Relaxed structures: Cmce Ga(111) on Fd-3m C(110)

2 cells of Ga(111) on 6 of C(110), with [1-10] along [1-1-2]; the film is strained by +4.5% and −0.8% in the plane and −1.0% along its normal. The learned potential PET-MAD placed the film on the substrate, for up to three pairs of terminations. DFT then relaxed up to 6 Å on each side of the interface, with the rest of the substrate held and the rest of the film rigid, and the same atoms of each slab alone.

The interface (C132Ga32H12), relaxed in r2SCAN+rVV10:
176
Lattice="2.5165 3.5588 0 -10.0658 7.1176 0 0 0 38.4" pbc="T T F"
H -0.001 1.197 6.915
H -3.775 3.25 6.915
H -1.259 3.25 6.915
H 1.258 3.25 6.915
H -5.034 4.755 6.915
H -2.518 4.755 6.915
H -0.001 4.755 6.915
H -8.808 6.809 6.915
H -6.292 6.809 6.915
H -3.775 6.809 6.915
H -7.551 8.314 6.915
H -5.034 8.314 6.915
C -2.517 1.797 7.826
C 0 1.797 7.826
C -1.258 2.65 7.826
C 1.258 2.65 7.826
C -7.55 5.356 7.826
C -5.033 5.356 7.826
C -2.517 5.356 7.826
C -6.291 6.209 7.826
C -3.775 6.209 7.826
C -1.258 6.209 7.826
C -7.55 8.915 7.826
C -6.291 9.768 7.826
C 0 0.886 9.055
C -3.775 3.561 9.054
C -1.259 3.561 9.054
C 1.258 3.561 9.054
C -5.033 4.444 9.055
C -2.517 4.444 9.055
C 0 4.444 9.055
C -8.808 7.12 9.054
C -6.292 7.12 9.054
C -3.775 7.12 9.054
C -7.55 8.003 9.055
C -5.033 8.003 9.055
C 0 1.778 10.31
C -1.259 2.669 10.31
C 1.258 2.669 10.31
C -5.033 5.337 10.31
C -2.516 5.337 10.31
C 0 5.337 10.31
C -6.292 6.227 10.31
C -3.775 6.227 10.31
C -1.259 6.227 10.31
C -7.549 8.896 10.31
C -5.033 8.896 10.31
C -6.292 9.786 10.31
C 0 0.89 11.565
C -3.775 3.559 11.565
C -1.258 3.559 11.565
C 1.258 3.559 11.565
C -5.033 4.449 11.565
C -2.517 4.449 11.565
C 0 4.449 11.565
C -8.808 7.118 11.565
C -6.291 7.118 11.565
C -3.775 7.118 11.565
C -7.549 8.007 11.565
C -5.033 8.007 11.565
C -2.516 1.779 12.823
C 0 1.779 12.823
C -3.775 2.669 12.823
C -1.258 2.669 12.823
C 1.258 2.669 12.823
C -7.549 5.338 12.823
C -5.033 5.338 12.823
C -2.517 5.338 12.823
C -8.808 6.228 12.823
C -6.291 6.228 12.823
C -3.775 6.228 12.823
C -7.549 8.897 12.823
C 0 0.89 14.081
C -3.775 3.559 14.081
C -1.258 3.559 14.081
C 1.258 3.559 14.081
C -5.033 4.449 14.081
C -2.517 4.449 14.081
C 0 4.449 14.081
C -8.808 7.118 14.081
C -6.291 7.118 14.081
C -3.775 7.118 14.081
C -7.549 8.007 14.081
C -5.033 8.007 14.081
C -2.516 1.779 15.339
C 0 1.779 15.339
C -3.775 2.669 15.339
C -1.258 2.669 15.339
C 1.258 2.669 15.339
C -7.549 5.338 15.339
C -5.033 5.338 15.339
C -2.517 5.338 15.339
C -8.808 6.228 15.339
C -6.291 6.228 15.339
C -3.775 6.228 15.339
C -7.549 8.897 15.339
C 0 0.89 16.598
C -3.775 3.559 16.598
C -1.258 3.559 16.598
C 1.258 3.559 16.598
C -5.033 4.449 16.598
C -2.517 4.449 16.598
C 0 4.449 16.598
C -8.808 7.118 16.598
C -6.291 7.118 16.598
C -3.775 7.118 16.598
C -7.549 8.007 16.598
C -5.033 8.007 16.598
C -2.518 1.78 17.85
C -0.003 1.787 17.847
C -1.26 2.663 17.848
C 1.26 2.664 17.847
C -7.548 5.34 17.865
C -5.032 5.341 17.866
C -2.516 5.343 17.856
C -8.806 6.227 17.857
C -6.291 6.226 17.867
C -3.776 6.228 17.866
C -1.257 6.224 17.857
C -7.546 8.902 17.856
C -0.007 0.888 19.101
C -3.771 3.558 19.129
C -1.256 3.559 19.107
C 1.257 3.572 19.091
C -5.029 4.444 19.132
C -2.513 4.429 19.103
C -0.003 4.431 19.093
C -8.816 7.133 19.104
C -6.294 7.122 19.136
C -3.773 7.119 19.143
C -7.555 8.006 19.124
C -5.034 8.007 19.143
C -2.501 1.778 20.338
C 0.001 1.812 20.348
C -1.263 2.633 20.348
C 1.238 2.672 20.34
C -2.495 5.335 20.358
C -7.57 5.391 20.396
C -5.031 5.366 20.405
C -6.293 6.207 20.414
C -3.751 6.172 20.39
C -1.24 6.174 20.371
C -7.568 8.951 20.368
C -6.309 9.788 20.36
Ga -5.321 3.849 21.745
Ga -2.373 3.811 21.736
Ga -8.896 7.763 21.696
Ga 0.657 4.021 21.775
Ga -5.978 7.709 21.78
Ga -2.519 3.318 24.139
Ga -2.686 6.772 24.09
Ga -8.991 7.906 24.085
Ga 0.881 4.377 24.213
Ga -6.043 8.174 24.22
Ga -4.084 5.114 25.585
Ga -7.761 9.757 25.613
Ga -1.32 5.069 25.756
Ga -0.377 2.551 25.858
Ga -7.472 6.666 25.914
Ga -4.11 7.815 25.933
Ga -2.944 4.948 27.892
Ga -9.235 6.727 27.892
Ga -0.681 1.929 28.317
Ga -4.456 7.267 28.317
Ga -0.42 4.606 28.981
Ga -6.711 6.385 28.981
Ga -4.312 3.338 29.169
Ga -8.087 8.676 29.169
Ga 0.102 2.619 30.721
Ga -6.189 4.399 30.721
Ga -1.486 5.524 31.504
Ga -7.777 7.304 31.504
Ga -1.637 1.236 31.736
Ga -3.732 4.468 31.664
Ga -5.412 6.574 31.736
Ga -7.507 9.806 31.664

The strained slab of Cmce Ga(111) alone (Ga32), relaxed in r2SCAN+rVV10:
32
Lattice="2.5165 3.5588 0 -10.0658 7.1176 0 0 0 22.4" pbc="T T F"
Ga 0.929 3.103 6.614
Ga -5.365 4.879 6.612
Ga -0.728 5.286 6.732
Ga -7.018 7.063 6.73
Ga -2.961 4.242 6.823
Ga -6.734 9.576 6.819
Ga -0.748 1.665 7.597
Ga -4.522 6.998 7.598
Ga -2.65 2.806 9.149
Ga -6.426 8.143 9.147
Ga 2.267 3.3 9.452
Ga -4.025 5.078 9.454
Ga -0.02 2.437 9.997
Ga -3.796 7.775 9.996
Ga -1.465 4.768 10.487
Ga -7.757 6.547 10.486
Ga 0.267 0.575 11.956
Ga -3.508 5.913 11.956
Ga -1.245 2.894 12.381
Ga -5.019 8.232 12.381
Ga -0.984 5.571 13.046
Ga -7.275 7.351 13.046
Ga 1.415 2.524 13.233
Ga -4.876 4.303 13.233
Ga -0.462 3.585 14.785
Ga -6.753 5.364 14.785
Ga -2.049 6.49 15.568
Ga -8.341 8.269 15.568
Ga 1.995 3.654 15.728
Ga -4.296 5.433 15.728
Ga -2.201 2.201 15.8
Ga -5.976 7.539 15.8
